Relaxed point defects in MgP2 (C2/c)

Each is one defect in a periodic cell, named by the atoms that it adds and removes. Nearby atoms may have rearranged, and its site needn't be the most stable one. Unless it was free, the lattice is the bulk crystal's, which may come from another functional.

One Mg vacancy (Mg15P32, charge -2), relaxed in r2SCAN:
47
Lattice="-2.8262 5.581 -8.5696 -2.8262 -5.581 -8.5696 -11.1759 0 -0.03" pbc="T T T"
P -6.318 0.531 -14.975
P -11.882 0.778 -15.048
P -4.933 -0.772 -13.875
P -13.204 2.051 -13.825
Mg -7.72 2.131 -13.451
Mg -10.505 -0.662 -13.405
Mg -14.75 0.683 -12.35
Mg -6.261 -2.116 -12.229
P -12.039 -2.141 -12.006
P -9.118 0.765 -11.862
P -10.696 -3.462 -10.846
P -7.73 -0.531 -10.751
P -5.144 2.147 -10.837
P -13.293 -0.82 -10.747
P -4.71 -3.447 -10.599
P -10.352 2.119 -10.629
P -11.923 -4.83 -9.619
P -6.323 0.725 -9.616
P -9.033 3.471 -9.488
P -3.415 -2.079 -9.44
Mg -6.268 -4.913 -9.151
Mg -9.203 -2.039 -9.219
Mg -3.613 3.546 -9.242
Mg -11.881 0.65 -9.074
Mg -10.541 4.915 -8.075
Mg -4.904 -0.601 -8.011
Mg -7.639 2.052 -7.95
Mg -13.168 -3.467 -7.904
P -7.782 -3.477 -7.711
P -13.433 2.12 -7.718
P -10.501 -0.763 -7.523
P -4.905 4.874 -7.55
P -12.066 3.433 -6.565
P -6.472 -2.13 -6.543
P -9.091 0.525 -6.414
P -3.5 0.84 -6.39
P -6.165 3.508 -6.359
P -11.7 -2.106 -6.255
P -7.702 -0.774 -5.31
P -4.856 2.122 -5.249
Mg -10.689 1.931 -4.893
Mg -6.286 0.638 -3.77
Mg -9.088 -2.065 -3.667
P -3.467 -1.984 -3.455
P -12.065 0.613 -3.308
P -4.859 -0.864 -2.174
P -10.522 -0.485 -2.189

One Mg vacancy (Mg15P32, charge -1, atomic moments summing to 0.5 μB), loosely relaxed in r2SCAN:
47
Lattice="-2.8262 5.581 -8.5696 -2.8262 -5.581 -8.5696 -11.1759 0 -0.03" pbc="T T T"
P -6.31 0.53 -14.98
P -11.897 0.781 -15.037
P -4.946 -0.768 -13.861
P -13.206 2.056 -13.806
Mg -7.715 2.153 -13.471
Mg -10.509 -0.665 -13.398
Mg -14.738 0.669 -12.355
Mg -6.269 -2.094 -12.208
P -12.05 -2.171 -12.003
P -9.106 0.778 -11.865
P -5.116 2.154 -10.861
P -10.7 -3.468 -10.841
P -13.304 -0.844 -10.755
P -7.726 -0.508 -10.745
P -4.739 -3.449 -10.587
P -10.343 2.121 -10.63
P -11.928 -4.824 -9.609
P -6.32 0.767 -9.633
P -9.029 3.463 -9.48
P -3.414 -2.107 -9.441
Mg -3.599 3.546 -9.268
Mg -9.202 -2.037 -9.223
Mg -6.288 -4.924 -9.128
Mg -11.874 0.635 -9.104
Mg -4.938 -0.628 -8.059
Mg -10.542 4.912 -8.073
Mg -13.164 -3.465 -7.894
Mg -7.629 2.062 -7.939
P -7.798 -3.485 -7.699
P -13.412 2.121 -7.706
P -10.506 -0.757 -7.519
P -4.885 4.861 -7.541
P -6.479 -2.129 -6.557
P -3.547 0.861 -6.454
P -12.078 3.445 -6.549
P -9.083 0.526 -6.424
P -6.134 3.508 -6.352
P -11.689 -2.105 -6.26
P -7.693 -0.768 -5.324
P -4.835 2.115 -5.227
Mg -10.699 1.896 -4.907
Mg -6.304 0.644 -3.772
Mg -9.046 -2.08 -3.683
P -3.485 -1.949 -3.416
P -12.075 0.588 -3.257
P -4.896 -0.829 -2.156
P -10.469 -0.498 -2.212

One P vacancy (Mg16P31, charge +1), relaxed in r2SCAN:
47
Lattice="-2.8262 5.581 -8.5696 -2.8262 -5.581 -8.5696 -11.1759 0 -0.03" pbc="T T T"
P -11.89 0.869 -15.085
P -6.411 0.508 -14.989
P -4.964 -0.737 -13.916
P -13.219 2.105 -13.816
Mg -10.415 -0.658 -13.447
Mg -7.958 1.849 -13.401
Mg -14.771 0.693 -12.405
Mg -6.2 -1.939 -12.115
P -12.018 -2.024 -12.012
P -8.74 0.28 -11.259
P -10.766 -3.457 -10.874
P -5.333 2.001 -10.85
P -13.335 -0.763 -10.769
P -4.735 -3.469 -10.634
P -10.182 1.98 -10.634
P -6.762 0.287 -10.238
P -11.971 -4.823 -9.624
P -3.494 -2.027 -9.496
P -8.997 3.389 -9.47
Mg -9.334 -1.904 -9.383
Mg -3.725 3.511 -9.253
Mg -6.338 -4.912 -9.147
Mg -11.925 0.703 -9.105
Mg -5.092 -0.666 -8.063
Mg -7.53 1.85 -8.095
Mg -10.556 4.908 -8.073
Mg -13.303 -3.491 -7.954
P -7.871 -3.383 -7.827
P -13.498 2.127 -7.722
P -10.532 -0.691 -7.556
P -4.991 4.847 -7.567
P -6.507 -2.219 -6.563
P -12.135 3.438 -6.591
P -9.046 0.498 -6.453
P -11.713 -2.114 -6.365
P -3.609 0.858 -6.413
P -6.163 3.389 -6.381
P -7.675 -0.799 -5.337
P -4.832 2.177 -5.127
Mg -10.544 2.073 -5.001
Mg -2.13 -0.68 -4.841
Mg -6.357 0.656 -3.776
Mg -8.977 -2.118 -3.672
P -3.703 -2.172 -3.436
P -11.871 0.737 -3.332
P -4.941 -0.87 -2.171
P -10.499 -0.562 -2.194

One P vacancy (Mg16P31, charge -1), relaxed in r2SCAN:
47
Lattice="-2.8262 5.581 -8.5696 -2.8262 -5.581 -8.5696 -11.1759 0 -0.03" pbc="T T T"
P -6.327 0.544 -14.921
P -11.958 0.798 -14.917
P -4.958 -0.745 -13.799
P -13.319 2.102 -13.728
Mg -10.41 -0.675 -13.367
Mg -7.757 2.067 -13.394
Mg -14.89 0.766 -12.178
Mg -6.355 -1.995 -12.104
P -12.002 -2.086 -11.971
P -8.94 0.619 -11.709
P -10.711 -3.471 -10.833
P -13.321 -0.805 -10.75
P -4.751 -3.494 -10.67
P -10.292 2.048 -10.691
P -5.174 2.195 -10.512
P -7.647 -0.566 -10.323
P -11.918 -4.817 -9.59
P -3.526 -2.056 -9.501
P -8.997 3.401 -9.509
Mg -9.26 -2.109 -9.209
Mg -3.578 3.624 -9.22
Mg -6.323 -4.935 -9.109
Mg -11.885 0.678 -9.115
Mg -7.276 1.771 -8.64
Mg -5.221 -0.576 -8.336
Mg -10.519 4.877 -8.027
Mg -13.278 -3.468 -7.943
P -7.873 -3.53 -7.657
P -13.424 2.139 -7.702
P -10.497 -0.709 -7.555
P -4.902 4.897 -7.526
P -6.473 -2.176 -6.589
P -8.961 0.563 -6.574
P -3.635 0.834 -6.505
P -12.104 3.445 -6.497
P -6.179 3.415 -6.464
P -11.73 -2.072 -6.324
P -7.677 -0.772 -5.391
P -4.863 2.158 -5.23
Mg -10.466 2.044 -5.017
Mg -2.135 -0.605 -4.816
Mg -6.341 0.662 -3.813
Mg -8.997 -2.083 -3.705
P -3.529 -2.073 -3.308
P -11.818 0.761 -3.33
P -4.931 -0.813 -2.182
P -10.434 -0.518 -2.186

One P vacancy (Mg16P31, charge -3), loosely relaxed in r2SCAN:
47
Lattice="-2.8262 5.581 -8.5696 -2.8262 -5.581 -8.5696 -11.1759 0 -0.03" pbc="T T T"
P -6.311 0.626 -15.06
P -11.855 0.86 -15.088
P -4.927 -0.611 -13.872
P -13.119 2.108 -13.815
Mg -7.794 2.081 -13.497
Mg -10.526 -0.508 -13.409
Mg -6.412 -2.013 -12.393
Mg -14.746 0.778 -12.354
P -11.99 -2.093 -12.099
P -9.186 0.842 -11.782
P -4.835 -3.527 -10.949
P -10.654 -3.371 -10.877
P -13.343 -0.854 -10.895
P -5.058 2.254 -10.778
P -7.723 -0.436 -10.743
P -10.457 2.138 -10.525
P -3.654 -2.134 -9.75
P -11.98 -4.622 -9.655
P -6.325 0.876 -9.655
P -9.104 3.569 -9.487
Mg -9.072 -2.059 -9.268
Mg -6.1 -5.024 -9.227
Mg -12.099 0.463 -8.978
Mg -4.933 -0.619 -8.161
Mg -10.616 5.097 -8.089
Mg -13.323 -3.164 -8.026
Mg -7.594 2.219 -7.957
P -7.637 -3.502 -7.744
P -4.655 4.736 -7.68
P -10.346 -0.73 -7.594
P -2.763 0.072 -7.293
Mg -3.18 2.534 -7.105
P -6.421 -2.074 -6.562
P -12.084 3.629 -6.645
P -9.007 0.578 -6.452
P -11.57 -2.124 -6.385
P -6.224 3.798 -6.42
P -5.041 2.254 -5.373
P -7.683 -0.756 -5.316
Mg -10.623 2.158 -5.104
Mg -2.03 -0.67 -5.008
Mg -6.3 0.767 -3.841
Mg -9.07 -1.979 -3.594
P -11.81 0.706 -3.464
P -3.558 -2.05 -3.437
P -4.918 -0.792 -2.21
P -10.512 -0.437 -2.114

One interstitial Mg atom (Mg17P32, charge +2), loosely relaxed in r2SCAN:
49
Lattice="-2.8262 5.581 -8.5696 -2.8262 -5.581 -8.5696 -11.1759 0 -0.03" pbc="T T T"
P -6.318 0.533 -15.007
P -11.959 0.819 -15.043
P -4.992 -0.767 -13.848
P -13.261 2.064 -13.788
Mg -7.84 2.102 -13.51
Mg -10.565 -0.641 -13.435
Mg -14.755 0.656 -12.34
Mg -6.316 -2.091 -12.178
P -12.041 -2.077 -11.997
P -9.149 0.737 -11.887
P -10.689 -3.376 -10.868
P -5.198 2.062 -10.857
P -13.354 -0.826 -10.756
P -7.848 -0.592 -10.757
P -10.376 2.094 -10.667
P -4.784 -3.454 -10.597
P -11.892 -4.819 -9.723
P -6.399 0.656 -9.675
P -3.44 -2.123 -9.478
P -9.059 3.421 -9.509
Mg -6.363 -4.916 -9.157
Mg -9.271 -2.033 -9.182
Mg -11.899 0.626 -9.176
Mg -13.793 4.55 -8.477
Mg -4.689 2.487 -8.425
Mg -5.04 -0.791 -8.1
Mg -10.47 4.972 -8.14
Mg -13.14 -3.441 -8.008
Mg -7.81 1.911 -7.986
P -7.85 -3.472 -7.712
P -13.411 2.1 -7.732
P -10.59 -0.732 -7.517
P -5 4.876 -7.526
P -12.113 3.51 -6.591
P -6.544 -2.15 -6.543
P -3.592 0.802 -6.482
P -9.163 0.488 -6.393
P -6.174 3.376 -6.354
P -11.751 -2.146 -6.309
P -7.747 -0.78 -5.322
P -4.85 2.057 -5.186
Mg -10.567 2.065 -4.951
Mg -2.11 -0.695 -4.81
Mg -6.397 0.625 -3.751
Mg -9.06 -2.107 -3.68
P -3.635 -2.092 -3.383
P -11.958 0.794 -3.327
P -10.488 -0.459 -2.289
P -4.95 -0.846 -2.154

One interstitial P atom (Mg16P33, charge +1), relaxed in r2SCAN:
49
Lattice="-2.8262 5.581 -8.5696 -2.8262 -5.581 -8.5696 -11.1759 0 -0.03" pbc="T T T"
P -11.865 0.777 -15.052
P -6.39 0.536 -15.042
P -5.024 -0.694 -13.875
P -13.102 2.006 -13.738
Mg -7.886 1.987 -13.526
Mg -10.546 -0.679 -13.41
Mg -14.764 0.654 -12.4
Mg -6.269 -2.017 -12.158
P -12.087 -2.249 -12.148
P -9.239 0.752 -11.815
P -10.758 -3.5 -10.922
P -13.364 -0.931 -10.925
P -5.144 2.071 -10.865
P -7.799 -0.499 -10.739
P -10.354 2.199 -10.583
P -4.794 -3.425 -10.533
P -11.934 -4.872 -9.668
P -6.354 0.714 -9.635
P -3.399 -2.094 -9.472
Mg -11.843 0.478 -9.497
Mg -9.25 -2.096 -9.35
P -8.994 3.48 -9.432
Mg -3.58 3.436 -9.324
Mg -6.291 -4.964 -9.101
Mg -4.955 -0.663 -8.087
Mg -10.537 4.954 -8.082
Mg -13.208 -3.554 -7.976
Mg -7.587 2.047 -7.932
P -7.844 -3.458 -7.734
P -13.355 2.078 -7.609
P -4.851 4.753 -7.6
P -10.471 -0.756 -7.491
P -12.418 0.178 -6.978
P -6.463 -2.173 -6.598
P -12.123 3.579 -6.529
P -8.988 0.472 -6.413
P -3.753 0.913 -6.374
P -6.167 3.541 -6.351
P -11.627 -2.315 -6.293
P -7.616 -0.818 -5.335
Mg -10.757 1.874 -5.068
P -4.915 2.229 -5.129
Mg -2.147 -0.678 -4.76
Mg -6.315 0.626 -3.756
Mg -9.014 -2.019 -3.658
P -3.649 -2.175 -3.42
P -11.994 0.747 -3.215
P -4.887 -0.859 -2.162
P -10.53 -0.528 -2.206

One interstitial P atom (Mg16P33, charge +3), loosely relaxed in r2SCAN:
49
Lattice="-2.8262 5.581 -8.5696 -2.8262 -5.581 -8.5696 -11.1759 0 -0.03" pbc="T T T"
P -11.785 0.885 -15.17
P -6.135 0.289 -14.919
Mg -7.955 1.97 -13.899
P -13.039 2.109 -13.841
P -4.784 -0.816 -13.633
Mg -10.503 -0.687 -13.476
Mg -14.623 0.779 -12.346
P -12.129 -2.055 -11.963
Mg -6.325 -1.97 -12.036
P -9.236 0.863 -11.952
P -5.181 2.273 -10.99
P -10.737 -3.278 -10.813
P -7.806 -0.33 -10.843
P -13.374 -0.748 -10.678
P -10.44 2.188 -10.644
P -4.902 -3.17 -10.106
P -6.278 0.8 -9.75
Mg -14.342 3.314 -9.813
P -11.857 -4.789 -9.655
P -8.994 3.402 -9.536
Mg -9.226 -1.828 -9.317
P -3.3 -1.961 -9.193
Mg -11.919 0.707 -9.144
P -5.75 -4.102 -8.216
Mg -10.447 4.939 -8.13
Mg -4.981 -0.486 -8.019
Mg -7.631 1.957 -7.959
Mg -13.108 -3.597 -7.834
P -7.698 -3.181 -7.777
P -10.588 -0.651 -7.532
P -2.578 2.524 -7.419
P -4.257 4.21 -7.448
P -6.613 -1.747 -6.481
P -12.042 3.507 -6.486
P -9.321 0.735 -6.408
P -11.639 -2.118 -6.281
P -3.576 0.909 -6.318
P -5.949 3.291 -6.349
P -7.859 -0.434 -5.315
P -4.808 2.064 -4.952
Mg -2.08 -0.647 -4.841
Mg -10.803 1.96 -4.694
P -3.731 -2.189 -3.709
Mg -8.945 -1.956 -3.739
Mg -6.473 0.734 -3.642
P -1.162 0.802 -2.815
P -5.03 -0.968 -2.391
P -10.44 -0.28 -2.312
Mg -2.893 -0.584 -1.169

One interstitial P atom (Mg16P33, charge -1), loosely relaxed in r2SCAN:
49
Lattice="-2.8262 5.581 -8.5696 -2.8262 -5.581 -8.5696 -11.1759 0 -0.03" pbc="T T T"
P -6.382 0.546 -14.995
P -11.99 0.798 -15.019
P -5.012 -0.727 -13.854
P -13.281 2.071 -13.787
Mg -7.828 2.117 -13.528
Mg -10.583 -0.596 -13.383
Mg -14.793 0.661 -12.337
Mg -6.321 -2.052 -12.203
P -12.047 -2.123 -11.988
P -9.108 0.751 -11.876
P -10.788 -3.49 -10.802
P -13.366 -0.849 -10.772
P -5.166 2.092 -10.777
P -4.811 -3.481 -10.669
P -7.768 -0.525 -10.698
P -10.359 2.087 -10.68
P -12.038 -4.822 -9.592
P -6.396 0.755 -9.56
P -3.548 -2.108 -9.511
P -9.106 3.452 -9.483
Mg -9.258 -2.075 -9.221
Mg -11.894 0.628 -9.182
Mg -3.657 3.532 -9.234
Mg -6.347 -4.918 -9.124
Mg -10.569 4.977 -8.091
Mg -4.993 -0.651 -8.05
Mg -13.31 -3.448 -7.942
Mg -7.716 2.067 -7.908
P -13.181 2.331 -7.849
P -7.881 -3.514 -7.696
P -10.556 -0.763 -7.551
P -4.939 4.878 -7.579
P -2.638 0.445 -7.062
P -6.559 -2.167 -6.589
P -12.022 3.604 -6.501
P -9.148 0.491 -6.431
P -6.293 3.629 -6.39
P -11.76 -2.131 -6.311
P -4.505 0.456 -5.822
P -7.746 -0.788 -5.34
P -5.14 2.336 -5.061
Mg -10.599 2.056 -4.978
Mg -2.17 -0.635 -4.822
Mg -9.07 -2.089 -3.681
Mg -6.416 0.628 -3.716
P -3.601 -2.107 -3.358
P -11.932 0.754 -3.331
P -10.551 -0.523 -2.207
P -4.948 -0.851 -2.131

One interstitial P atom (Mg16P33, charge -3), loosely relaxed in r2SCAN:
49
Lattice="-2.8262 5.581 -8.5696 -2.8262 -5.581 -8.5696 -11.1759 0 -0.03" pbc="T T T"
P -7.186 0.563 -15.771
P -11.971 0.811 -15.071
P -7.795 -1.434 -14.651
P -5.402 0.872 -14.514
P -13.328 2.092 -13.883
Mg -10.315 -0.77 -13.757
P -4.703 -1.033 -13.747
Mg -7.723 1.889 -13.645
Mg -6.396 -2.259 -12.356
Mg -14.768 0.674 -12.304
P -11.959 -2.105 -12.11
P -9.129 0.616 -11.973
P -10.696 -3.502 -10.951
P -13.275 -0.887 -10.794
P -7.726 -0.617 -10.805
P -10.43 1.963 -10.794
P -4.834 -3.563 -10.681
P -5.107 2.184 -10.726
P -6.315 0.645 -9.662
P -3.457 -2.22 -9.575
P -9.161 3.29 -9.59
Mg -9.254 -2.036 -9.285
Mg -11.991 0.673 -9.164
Mg -6.363 -5.074 -9.015
Mg -4.125 3.829 -8.647
Mg -13.156 -3.534 -8.068
Mg -4.933 -0.777 -8.087
Mg -10.52 4.851 -8.119
Mg -7.705 1.905 -8.048
P -13.545 2.169 -7.799
P -7.871 -3.451 -7.744
P -10.525 -0.666 -7.604
P -6.644 4.031 -7.52
P -12.009 3.286 -6.638
P -6.532 -2.176 -6.534
P -11.739 -2.067 -6.462
P -3.439 0.651 -6.52
P -9.097 0.517 -6.435
P -7.816 -0.856 -5.34
P -4.837 1.748 -5.26
Mg -10.585 1.976 -4.956
Mg -2.124 -0.752 -4.84
Mg -6.364 0.505 -3.835
Mg -9.162 -2.141 -3.681
P -3.67 -2.184 -3.405
P -11.91 0.654 -3.3
P -5.045 -0.944 -2.209
P -10.599 -0.643 -2.095
P -9.074 0.675 -1.149

One interstitial P atom (Mg16P33, charge -2, atomic moments summing to 0.4 μB), loosely relaxed in r2SCAN:
49
Lattice="-2.8262 5.581 -8.5696 -2.8262 -5.581 -8.5696 -11.1759 0 -0.03" pbc="T T T"
P -7.248 0.172 -15.677
P -12.012 0.846 -15.075
P -5.482 0.795 -14.565
P -8.082 -1.604 -14.47
P -13.336 2.135 -13.877
P -4.616 -1.016 -13.737
Mg -10.492 -0.757 -13.692
Mg -7.739 1.891 -13.682
Mg -14.711 0.686 -12.28
Mg -6.223 -2.215 -12.22
P -12.021 -2.102 -12.061
P -9.143 0.619 -12.02
P -10.712 -3.502 -10.959
P -10.411 1.989 -10.852
P -7.724 -0.603 -10.846
P -5.133 2.173 -10.783
P -13.304 -0.9 -10.726
P -4.806 -3.597 -10.569
P -6.328 0.655 -9.685
P -9.152 3.339 -9.666
P -3.452 -2.234 -9.467
Mg -9.252 -2.035 -9.31
Mg -11.954 0.7 -9.198
Mg -6.36 -5.121 -8.942
Mg -4.082 3.774 -8.837
Mg -4.951 -0.732 -8.09
Mg -7.818 1.869 -8.135
Mg -10.494 4.851 -8.136
Mg -13.062 -3.507 -8.034
P -7.878 -3.456 -7.753
P -13.516 2.202 -7.835
P -10.515 -0.652 -7.617
P -6.739 3.943 -7.478
P -11.985 3.288 -6.654
P -6.51 -2.181 -6.578
P -3.426 0.713 -6.551
P -11.737 -2.022 -6.45
P -9.09 0.505 -6.438
P -7.737 -0.825 -5.359
P -4.678 1.884 -5.206
Mg -10.583 1.965 -4.946
Mg -2.13 -0.711 -4.843
Mg -6.333 0.603 -3.869
Mg -9.127 -2.098 -3.716
P -3.672 -2.172 -3.456
P -11.919 0.666 -3.275
P -5 -0.895 -2.25
P -10.574 -0.629 -2.116
P -9.059 0.677 -1.139

Mg in place of one P atom (Mg17P31, charge +1), relaxed in r2SCAN:
48
Lattice="-2.8262 5.581 -8.5696 -2.8262 -5.581 -8.5696 -11.1759 0 -0.03" pbc="T T T"
P -7.772 -0.71 -16.039
P -11.88 0.753 -14.993
P -6.294 0.497 -14.946
P -4.935 -0.808 -13.85
P -13.215 2.009 -13.776
Mg -7.773 2.057 -13.557
Mg -10.454 -0.657 -13.345
Mg -14.768 0.662 -12.341
Mg -6.239 -2.12 -12.146
P -12.016 -2.068 -11.951
P -8.91 0.59 -11.751
P -4.779 2.549 -11.033
P -10.68 -3.428 -10.847
P -13.338 -0.816 -10.717
P -4.731 -3.553 -10.612
P -10.244 1.968 -10.624
P -7.639 -0.724 -10.436
Mg -6.911 1.625 -10.44
P -11.83 -4.827 -9.616
P -3.512 -2.099 -9.471
P -8.868 3.275 -9.493
Mg -9.302 -2.103 -9.159
Mg -3.555 3.73 -9.192
Mg -6.302 -4.94 -9.089
Mg -11.912 0.626 -9.085
Mg -5.171 -0.631 -8.23
Mg -13.241 -3.535 -7.969
Mg -10.49 4.855 -8.04
P -13.434 2.159 -7.78
P -7.856 -3.52 -7.709
P -10.559 -0.754 -7.479
Mg -7.779 2.084 -7.523
P -6.512 -2.168 -6.602
P -3.596 0.828 -6.577
P -12.084 3.397 -6.551
P -11.716 -2.208 -6.313
P -9.151 0.409 -6.278
P -6.083 3.455 -6.237
P -7.681 -0.862 -5.274
P -4.784 2.045 -5.182
Mg -2.029 -0.564 -4.954
Mg -10.581 2.07 -4.888
Mg -6.357 0.646 -3.759
Mg -9.02 -2.179 -3.628
P -3.579 -1.934 -3.532
P -11.829 0.687 -3.267
P -4.9 -0.832 -2.16
P -10.368 -0.527 -2.168

Mg in place of one P atom (Mg17P31, charge +3), loosely relaxed in r2SCAN:
48
Lattice="-2.8262 5.581 -8.5696 -2.8262 -5.581 -8.5696 -11.1759 0 -0.03" pbc="T T T"
P -6.341 0.362 -15.078
P -11.855 0.856 -15.021
P -4.803 -0.996 -14.275
P -13.193 2.123 -13.818
Mg -7.715 1.897 -13.505
Mg -10.475 -0.634 -13.387
Mg -14.731 0.583 -12.509
Mg -6.16 -1.988 -12.208
P -12.079 -1.984 -11.951
P -9.111 0.765 -11.831
P -4.985 2.127 -10.93
P -7.658 -0.467 -10.758
P -10.815 -3.255 -10.69
P -13.378 -0.704 -10.725
P -10.298 2.195 -10.661
P -4.699 -3.398 -10.61
P -6.285 0.875 -9.704
P -11.942 -4.789 -9.578
P -8.993 3.579 -9.574
P -3.417 -2.049 -9.446
Mg -6.205 -4.917 -9.17
Mg -9.122 -1.922 -9.181
Mg -11.79 0.724 -9.169
Mg -3.29 3.415 -9.117
Mg -4.903 -0.513 -8.208
Mg -10.496 5 -8.078
Mg -7.622 2.137 -8.019
Mg -13.24 -3.485 -7.927
P -7.725 -3.457 -7.702
P -4.869 4.69 -7.66
P -10.478 -0.622 -7.527
P -12.523 2.956 -6.981
P -6.43 -2.038 -6.561
P -3.376 1.001 -6.54
P -11.662 -2.096 -6.378
P -9.051 0.65 -6.428
P -6.093 3.449 -6.346
P -7.649 -0.65 -5.319
P -4.723 2.129 -5.243
Mg -4.89 -0.588 -5.087
Mg -10.623 2.144 -5.012
Mg -1.865 -0.556 -4.872
Mg -9.004 -2.022 -3.684
Mg -6.552 0.968 -3.568
P -3.489 -2.058 -3.485
P -11.822 0.819 -3.26
P -4.85 -0.765 -2.289
P -10.432 -0.482 -2.19

Mg in place of one P atom (Mg17P31, charge -1), relaxed in r2SCAN:
48
Lattice="-2.8262 5.581 -8.5696 -2.8262 -5.581 -8.5696 -11.1759 0 -0.03" pbc="T T T"
P -11.892 0.786 -15.13
P -6.293 0.493 -14.982
P -4.919 -0.807 -13.885
P -13.182 2.007 -13.856
Mg -7.823 2.028 -13.587
Mg -10.577 -0.692 -13.437
Mg -14.704 0.64 -12.409
Mg -6.294 -2.094 -12.221
P -9.22 0.745 -11.977
P -12.027 -2.13 -11.937
P -4.707 2.578 -11.23
P -7.926 -0.672 -10.923
P -10.694 -3.487 -10.824
P -13.325 -0.824 -10.718
P -4.761 -3.457 -10.578
P -10.287 2.071 -10.611
Mg -6.437 1.16 -10.192
P -11.864 -4.875 -9.589
P -3.543 -2.013 -9.413
P -8.791 3.199 -9.434
Mg -9.209 -2.05 -9.275
Mg -3.618 3.572 -9.19
Mg -6.265 -4.973 -9.102
Mg -11.856 0.631 -9.109
Mg -10.415 4.792 -8.129
Mg -13.248 -3.509 -7.982
Mg -5.134 -0.392 -8.022
P -7.782 -3.469 -7.771
P -13.37 2.122 -7.736
Mg -7.357 1.752 -7.648
P -10.49 -0.774 -7.534
P -4.935 4.809 -7.462
P -6.484 -2.145 -6.582
P -12.028 3.431 -6.575
P -11.694 -2.175 -6.357
P -3.402 0.787 -6.446
P -9.13 0.449 -6.323
P -6.082 3.444 -6.189
P -7.706 -0.855 -5.269
P -4.751 2.001 -5.165
Mg -10.587 2.029 -4.905
Mg -1.997 -0.672 -4.82
Mg -6.32 0.599 -3.737
Mg -9.076 -2.144 -3.624
P -3.659 -2.012 -3.551
P -11.875 0.733 -3.22
P -4.885 -0.903 -2.125
P -10.465 -0.535 -2.125

Mg in place of one P atom (Mg17P31, charge -3), loosely relaxed in r2SCAN:
48
Lattice="-2.8262 5.581 -8.5696 -2.8262 -5.581 -8.5696 -11.1759 0 -0.03" pbc="T T T"
P -6.262 0.535 -14.883
P -11.967 0.688 -14.911
P -4.87 -0.805 -13.806
P -13.28 2.047 -13.802
Mg -10.374 -0.667 -13.268
Mg -7.55 2.283 -13.287
Mg -6.355 -2.031 -12.22
Mg -14.77 0.662 -12.218
P -11.987 -2.138 -11.92
P -8.94 0.798 -11.767
P -10.778 -3.59 -10.787
P -4.755 -3.604 -10.775
P -13.337 -0.898 -10.712
P -5.084 2.062 -10.732
P -7.614 -0.514 -10.574
P -10.303 2.111 -10.609
P -3.463 -2.294 -9.56
P -8.914 3.469 -9.511
P -6.098 0.605 -9.441
Mg -9.075 -2.259 -9.299
Mg -6.205 -5.027 -9.124
Mg -11.968 0.61 -9.034
Mg -3.473 3.076 -9.023
Mg -13.226 -3.611 -7.97
Mg -4.877 -1.001 -7.963
Mg -7.536 2.009 -8.012
Mg -10.461 4.823 -8.031
P -10.414 -0.857 -7.717
P -7.808 -3.685 -7.638
P -4.659 4.828 -7.618
P -13.357 1.678 -7.148
P -6.312 3.814 -6.611
P -6.536 -2.322 -6.504
P -11.666 -2.182 -6.489
P -9.108 0.472 -6.545
P -12.019 3.443 -6.508
Mg -4.393 1.083 -5.984
P -7.753 -0.817 -5.418
Mg -1.99 -0.515 -5.233
Mg -10.528 2.017 -4.934
P -5.656 2.813 -4.75
P -4.303 -0.88 -4.252
Mg -6.51 0.645 -3.826
Mg -9.005 -2.141 -3.711
P -11.836 0.537 -3.342
P -10.49 -0.722 -2.137
P -5.07 -0.542 -2.117
P -9.12 0.581 -1.002

Mg in place of one P atom (Mg17P31, charge -2, atomic moments summing to 0.3 μB), relaxed in r2SCAN:
48
Lattice="-2.8262 5.581 -8.5696 -2.8262 -5.581 -8.5696 -11.1759 0 -0.03" pbc="T T T"
P -12.063 0.682 -14.923
P -6.223 0.506 -14.831
P -4.84 -0.889 -13.846
P -13.326 2.081 -13.807
Mg -10.405 -0.586 -13.287
Mg -6.959 2.129 -12.744
Mg -14.74 0.588 -12.264
Mg -6.342 -2.026 -12.197
P -11.968 -2.115 -11.911
P -8.908 0.81 -11.774
P -10.812 -3.599 -10.766
P -5.122 1.947 -10.77
P -4.736 -3.536 -10.704
P -13.304 -0.865 -10.703
P -7.662 -0.554 -10.553
P -10.257 2.168 -10.65
P -8.849 3.557 -9.63
P -3.414 -2.239 -9.511
P -6.172 0.579 -9.401
Mg -9.132 -2.276 -9.281
Mg -6.216 -4.995 -9.118
Mg -11.897 0.654 -9.095
Mg -3.538 3.145 -9.072
Mg -10.491 4.779 -8.085
Mg -5.086 -1.167 -7.994
Mg -7.58 2.086 -8.03
Mg -13.223 -3.621 -7.932
P -10.416 -0.817 -7.719
P -7.881 -3.715 -7.642
P -4.689 4.861 -7.578
P -13.41 1.641 -7.271
P -9.114 0.512 -6.557
P -12.052 3.327 -6.564
P -6.32 3.826 -6.564
P -11.688 -2.126 -6.491
P -6.611 -2.427 -6.411
Mg -4.41 1.087 -6.024
P -7.775 -0.805 -5.445
Mg -1.921 -0.426 -5.201
Mg -10.497 2.032 -4.92
P -5.619 2.784 -4.746
P -4.259 -0.953 -4.395
Mg -6.587 0.677 -3.841
Mg -9.014 -2.117 -3.734
P -11.846 0.613 -3.299
P -4.98 -0.478 -2.294
P -10.531 -0.719 -2.149
P -9.168 0.567 -0.998
